Relaxed surfaces of Cs6PdI4 (R-3c)

Miller indices refer to the conventional cell with roughly a = 14.7 Å, c = 18.6 Å. A slab's termination, or an adsorbate's site, needn't be the most stable one. Unless it was free, the lattice is the bulk crystal's, which may come from another functional.

A (11-20) slab (24 Cs, 16 I and 4 Pd atoms), relaxed in r2SCAN+rVV10:
44
Lattice="10.4502 0 0 0.6378 14.989 0 0 0 29.2316" pbc="T T F"
I 1.553 0.849 8.338
I 3.991 6.646 8.338
Cs 1.243 9.447 8.478
Cs 4.939 13.036 8.478
Cs 4.686 2.896 9.277
Cs 0.858 4.598 9.277
I 8.316 11.242 9.379
Cs 7.369 7.552 9.983
Cs 9.263 14.931 9.983
Pd 5.382 0.008 10.808
Pd 10.612 7.487 10.808
I 7.997 3.747 10.868
I 3.091 11.242 11.309
Cs 3.322 7.514 11.979
Cs 2.86 14.97 11.979
Cs 10.133 10.221 12.685
Cs 6.499 12.262 12.685
I 2.772 3.747 12.753
Cs 6.133 1.801 13.51
Cs 9.861 5.693 13.51
I 6.842 8.323 13.759
I 9.79 14.16 13.759
I 1.617 8.323 15.472
I 4.565 14.16 15.472
Cs 0.908 1.801 15.722
Cs 4.636 5.693 15.722
I 7.997 3.747 16.478
Cs 4.908 10.221 16.547
Cs 1.274 12.262 16.547
Cs 8.547 7.514 17.252
Cs 8.085 14.97 17.252
I 8.316 11.242 17.922
Pd 0.157 0.008 18.423
I 2.772 3.747 18.363
Pd 5.387 7.487 18.423
Cs 2.144 7.552 19.248
Cs 4.038 14.931 19.248
I 3.091 11.242 19.853
Cs 9.912 2.896 19.955
Cs 6.083 4.598 19.955
Cs 6.468 9.447 20.753
Cs 10.164 13.036 20.753
I 6.778 0.849 20.894
I 9.216 6.646 20.894

A (12-32) slab (36 Cs, 24 I and 6 Pd atoms), relaxed in r2SCAN+rVV10:
66
Lattice="15.0026 0 0 0.4443 17.9096 0 0 0 29.1259" pbc="T T F"
I 11.526 4.64 8.318
Cs 13.386 7.992 8.424
Cs 0.13 3.438 8.511
Cs 3.253 7.152 8.825
I 1.29 10.377 8.996
Cs 8.03 3.699 9.094
I 4.124 3.329 9.234
Cs 2.842 17.705 9.609
Cs 12.908 17.014 9.842
I 8.712 0.201 9.91
Pd 0.673 15.33 10.053
Pd 0.456 6.102 10.174
Cs 3.399 13.157 10.49
I 7.188 12.057 10.926
Cs 13.957 12.621 10.974
Cs 8.172 8.356 11.404
I 12.022 9.132 11.764
I 14.595 1.699 11.904
Cs 12.708 5.166 11.915
I 4.486 7.609 12.3
Cs 0.807 8.664 12.389
Cs 6.057 1.769 12.463
Cs 2.333 4.472 12.492
Cs 8.23 15.441 12.455
I 4.54 16.277 12.579
I 8.808 4.676 12.784
Cs 10.646 1.238 13.038
Cs 0.853 16.053 13.285
I 12.077 15.197 13.351
Cs 9.95 11.776 13.738
I 1.531 12.224 13.954
Cs 5.421 10.916 14.051
Pd 7.946 0.175 14.563
Pd 8.168 9.13 14.563
Cs 10.914 7.344 15.075
I 14.804 6.036 15.172
Cs 6.386 6.484 15.388
Cs 0.48 2.207 15.841
I 4.259 3.062 15.775
Cs 5.69 17.022 16.088
I 7.527 13.584 16.342
I 11.796 1.982 16.547
Cs 14.002 13.788 16.634
Cs 8.105 2.819 16.671
Cs 0.526 9.596 16.737
Cs 10.278 16.491 16.663
I 11.85 10.651 16.826
Cs 3.628 13.094 17.211
I 1.741 16.56 17.222
I 4.314 9.128 17.362
Cs 8.163 9.904 17.722
Cs 2.378 5.639 18.152
I 9.147 6.202 18.2
Cs 12.936 5.103 18.636
Pd 0.876 12.158 18.952
Pd 0.66 2.93 19.073
I 7.18 0.149 19.216
Cs 3.427 1.246 19.284
Cs 13.494 0.554 19.517
I 12.211 14.93 19.892
Cs 8.305 14.56 20.032
I 15.046 7.883 20.13
Cs 13.083 11.108 20.301
Cs 1.203 14.822 20.614
Cs 2.95 10.268 20.702
I 4.81 13.62 20.808

A (10-10) slab (36 Cs, 24 I and 6 Pd atoms), relaxed in r2SCAN+rVV10 with the first 26 atoms held:
66
Lattice="14.5515 0 0 0 18.6444 0 0 0 29.7757" pbc="T T F"
Cs 1.686 5.035 12.813
Cs 5.59 7.395 12.762
Cs 12.866 14.357 12.813
Cs 8.961 16.717 12.762
Cs 6.322 1.927 13.184
Cs 8.23 11.25 13.184
I 10.064 1.554 14.26
I 4.488 10.876 14.26
Cs 11.912 5.035 14.465
Cs 2.64 14.357 14.465
Pd 0 3.107 14.888
I 0 7.768 14.888
I 8.976 7.768 14.888
Pd 0 12.43 14.888
I 0 17.091 14.888
I 5.576 17.091 14.888
Cs 2.64 1.18 15.31
Cs 11.912 10.502 15.31
I 4.488 4.661 15.516
I 10.064 13.983 15.516
Cs 8.23 4.287 16.591
Cs 6.322 13.61 16.591
Cs 12.866 1.18 16.963
Cs 5.59 8.142 17.014
Cs 1.686 10.502 16.963
Cs 8.961 17.464 17.014
Cs 6.028 7.28 8.376
Cs 8.523 16.602 8.376
Cs 5.293 2.242 8.827
Cs 9.258 11.565 8.827
Pd 7.124 0.058 10.246
I 2.88 7.831 10.208
Pd 7.428 9.38 10.246
I 11.672 17.153 10.208
Cs 10.004 1.964 10.397
Cs 4.548 11.286 10.397
I 12.685 4.589 10.758
I 7.375 4.713 10.757
I 1.867 13.911 10.758
I 7.176 14.035 10.757
Cs 10.173 7.416 11.179
Cs 4.378 16.738 11.179
I 2.915 1.593 11.505
I 11.637 10.916 11.505
Cs 13.744 1.145 12.309
Cs 0.808 10.467 12.309
Cs 0.808 5.07 17.467
Cs 13.744 14.392 17.467
I 11.637 4.621 18.271
I 2.915 13.944 18.271
Cs 10.173 8.121 18.597
Cs 4.378 17.443 18.597
I 7.176 1.502 19.019
I 1.867 1.626 19.018
I 7.375 10.824 19.019
I 12.685 10.948 19.018
Cs 4.548 4.251 19.379
Cs 10.004 13.573 19.379
Pd 7.428 6.157 19.529
Pd 7.124 15.479 19.529
I 2.88 7.706 19.568
I 11.672 17.028 19.568
Cs 9.258 3.972 20.948
Cs 5.293 13.295 20.948
Cs 6.028 8.257 21.4
Cs 8.523 17.58 21.4

A (10-11) slab (12 Cs, 8 I and 2 Pd atoms), relaxed in r2SCAN+rVV10 with the first 8 atoms held:
22
Lattice="10.4502 0 0 -0.3189 10.4453 0 0 0 26.1391" pbc="T T F"
Cs 0.169 1.165 11.653
I 8.383 4.373 12.191
I 1.815 8.375 12.191
Cs 5.109 6.51 12.729
I 3.158 3.189 13.41
Cs 8.972 7.893 14.071
Cs 6.658 1.329 14.161
Pd 9.812 0.619 14.801
I 2.11 1.714 8.493
Cs 3.745 8.961 8.969
Cs 7.815 6.591 9.073
Pd 4.802 5.864 9.471
Cs 5.371 2.687 10.098
Cs 1.672 5.002 10.295
I 6.942 9.687 11.025
Cs 2.262 10.249 15.461
Cs 9.868 3.828 15.668
I 5.64 8.375 15.989
Cs 3.863 5.217 16.852
I 0.643 7.175 17.181
I 6.642 2.879 17.564
Cs 8.421 10.068 17.882

A (01-12) slab (24 Cs, 16 I and 4 Pd atoms), relaxed in r2SCAN+rVV10 with the first 16 atoms held:
44
Lattice="10.4502 0 0 0 14.5515 0 0 0 31.369" pbc="T T F"
I 3.477 10.064 12.813
I 8.702 11.764 12.813
Cs 4.099 2.64 13.738
Cs 9.325 4.636 13.738
Cs 0.203 8.961 14.721
Cs 5.428 12.866 14.721
I 2.134 0 15.684
I 7.359 1.7 15.684
I 2.134 5.576 15.684
I 7.359 7.276 15.684
Cs 4.066 8.961 16.648
Cs 9.291 12.866 16.648
Cs 0.169 2.64 17.631
Cs 5.394 4.636 17.631
I 0.791 10.064 18.556
I 6.016 11.764 18.556
I 7.411 8.842 8.404
I 2.186 12.986 8.404
Cs 4.005 1.685 9.166
Cs 9.23 5.591 9.166
Cs 0.206 10.072 9.898
Cs 5.432 11.756 9.898
I 1.046 2.875 11.184
I 6.271 4.401 11.184
Pd 5.006 0.002 11.817
Pd 10.231 7.274 11.817
Cs 8.088 0.938 11.937
Cs 2.863 6.338 11.937
Cs 7 8.223 12.054
Cs 1.774 13.605 12.054
Cs 7.754 8.297 19.302
Cs 2.529 13.531 19.302
Cs 6.716 1.087 19.411
Cs 1.491 6.189 19.411
Pd 9.9 0.017 19.63
Pd 4.675 7.259 19.63
I 3.153 2.661 19.926
I 8.378 4.615 19.926
Cs 3.212 9.28 21.567
Cs 8.437 12.547 21.567
Cs 10.422 2.505 22.289
Cs 5.197 4.771 22.289
I 6.902 1.132 23.098
I 1.677 6.144 23.098

A (21-31) slab (36 Cs, 24 I and 6 Pd atoms), relaxed in r2SCAN+rVV10 with the first 43 atoms held:
66
Lattice="10.4502 0 0 0.9567 23.6314 0 0 0 33.9051" pbc="T T F"
Cs 9.336 21.746 12.532
Cs 4.703 0.927 12.673
I 4.115 4.916 12.805
Cs 10.281 11.735 13.069
Cs 0.841 2.761 13.266
Pd 6.182 21.391 13.419
Cs 10.566 16.39 13.573
Cs 1.126 7.416 13.77
I 7.292 14.235 14.034
Cs 6.704 18.224 14.166
Cs 3.028 21.036 14.307
I 7.997 1.325 14.573
Cs 7.615 5.123 14.799
Cs 5.056 11.12 14.969
I 8.316 8.979 15.263
Pd 0.319 4.89 15.727
I 2.067 13.712 15.651
I 9.978 19.7 15.802
I 2.772 0.802 16.191
Cs 6.989 22.292 16.485
Cs 3.473 4.658 16.654
I 3.091 8.456 16.881
Cs 9.017 12.376 17.147
Cs 5.341 15.188 17.288
I 4.753 19.177 17.42
Cs 9.962 2.364 17.684
Cs 1.478 17.022 17.881
Pd 5.863 12.021 18.034
Cs 10.247 7.02 18.188
Cs 1.763 21.677 18.385
I 6.973 4.865 18.649
Cs 6.385 8.854 18.781
Cs 2.709 11.666 18.922
I 8.635 15.586 19.188
Cs 8.253 19.384 19.414
Cs 4.737 1.75 19.583
I 8.954 23.24 19.878
I 1.748 4.342 20.266
Pd 0.957 19.151 20.342
I 9.659 10.329 20.417
I 3.41 15.063 20.805
Cs 6.67 12.921 21.1
Cs 4.111 18.919 21.269
I 4.412 14.779 8.365
Cs 1.877 12.075 8.7
Cs 1.424 16.915 9.271
Cs 7.68 14.841 10.236
Cs 5.191 20.378 10.42
Pd 10.875 14.154 10.816
I 8.636 18.422 10.788
I 2.396 23.03 11.177
I 3.008 10.264 11.768
Cs 3.671 14.017 12.079
I 3.383 17.754 12.413
I 3.705 22.751 21.461
Cs 8.597 3.158 21.706
Cs 4.92 5.814 21.818
Cs 10.49 16.581 22.246
Cs 10.81 21.375 22.769
Pd 5.348 2.741 22.948
I 7.615 19.244 23.135
Cs 2.136 2.331 23.437
I 8.208 6.446 23.414
Cs 7.005 23.097 23.352
I 9.314 0.942 24.823
Cs 6.983 3.787 25.619

A (13-41) slab (36 Cs, 24 I and 6 Pd atoms), relaxed in r2SCAN+rVV10 with the first 32 atoms held:
66
Lattice="15.0026 0 0 6.6127 22.1127 0 0 0 29.9536" pbc="T T F"
Cs 17.317 11.018 12.497
I 15.272 14.393 12.505
I 15.049 19.882 12.618
Cs 8.446 20.555 12.695
I 3.64 1.906 12.907
Cs 8.668 14.969 12.863
I 3.417 7.395 13.019
Cs 19.079 14.74 13.793
Pd 14.558 9.859 13.878
Cs 10.038 4.979 13.962
I 10.697 12.324 14.737
I 10.474 17.813 14.849
Cs 5.446 4.75 14.893
Cs 12.281 21.276 15.061
I 20.68 21.949 15.138
I 13.845 5.325 15.251
Cs 11.8 8.701 15.259
Cs 14.313 17.06 15.377
Cs 7.033 11.502 15.461
Pd 6.835 14.789 15.596
Cs 6.636 18.076 15.731
Cs 14.36 12.518 15.815
I 8.215 2.14 15.941
Cs 16.873 20.877 15.932
I 7.992 7.629 16.053
Cs 16.392 8.302 16.131
Cs 1.611 2.715 16.298
I 18.198 11.765 16.342
I 17.976 17.254 16.454
Cs 12.022 2.486 17.229
Pd 14.114 19.719 17.313
Cs 9.594 14.838 17.398
Cs 13.263 1.838 8.315
I 6.503 2.413 8.322
Cs 6.589 18.905 8.576
Cs 2.988 1.284 9.067
I 15.797 4.39 9.252
Cs 9.236 4.977 9.503
Pd 6.709 21.746 9.924
Cs 4.524 4.981 10.366
I 11.255 2.281 11.413
I 11.008 7.9 11.484
Cs 12.701 11.547 11.72
I 6.1 12.079 11.818
Cs 7.516 1.573 11.938
Cs 14.704 7.081 11.94
I 6.068 17.655 11.949
Pd 7.324 5.012 12.016
Cs 18.705 20.668 11.952
Cs 14.848 2.492 12.388
Cs 7.231 8.387 12.464
I 3.112 5.575 18.118
I 3.637 0.074 18.195
Cs 4.927 14.676 18.285
I 13.312 15.218 18.584
Cs 11.236 18.487 18.571
Cs 6.527 21.177 18.908
Cs 7.453 0.453 19.111
Cs 14.365 5.664 19.104
I 7.541 17.491 19.394
Cs 15.909 17.983 19.444
Pd 14.853 2.448 19.455
I 17.743 21.492 19.645
I 10.821 4.852 19.846
Cs 2.849 2.833 20.564
Cs 12.465 2.196 21.69

A (02-21) slab (24 Cs, 16 I and 4 Pd atoms), relaxed in r2SCAN+rVV10 with the first 18 atoms held:
44
Lattice="14.5515 0 0 -7.2758 13.1202 0 0 0 30.4993" pbc="T T F"
Cs 4.636 11.683 12.74
Cs 8.961 5.705 13.355
I 10.064 1.927 13.66
Pd 0 0.254 13.757
I -2.788 11.701 13.855
Cs -1.686 7.924 14.159
Cs 2.64 1.945 14.775
Cs 0.954 11.711 14.993
I 0 4.67 15.25
I 5.576 4.67 15.25
Cs 8.23 10.749 15.506
Cs 2.64 7.395 15.725
Cs 12.866 1.416 16.34
I 4.488 10.759 16.644
Pd 0 9.085 16.742
I 10.064 7.412 16.84
Cs 8.961 3.635 17.144
Cs -2.64 10.776 17.759
Cs 5.442 2.945 8.219
I 7.43 0.067 9.248
Cs 8.647 7.293 9.206
Cs 9.85 2.777 9.907
Pd 7.217 4.669 10.348
I -2.833 6.011 10.811
I 2.894 2.767 10.933
Cs -5.345 12.179 11.276
Cs 4.47 6.226 11.784
Cs -0.736 3.107 12.04
I 7.279 8.942 12.24
Cs 6.348 1.799 12.402
I 1.92 8.966 12.438
Cs 6.316 7.42 17.892
I 1.827 0.377 18.085
I 7.21 0.51 18.206
Cs -0.742 6.383 18.565
Cs 4.42 3.119 18.658
Cs 1.572 10.237 19.315
I 2.974 6.606 19.525
I 11.696 3.282 19.68
Pd 7.175 4.948 20.293
Cs 10.157 6.605 20.632
I -1.67 9.124 21.13
Cs 8.562 2.112 21.258
Cs 5.15 6.055 22.376
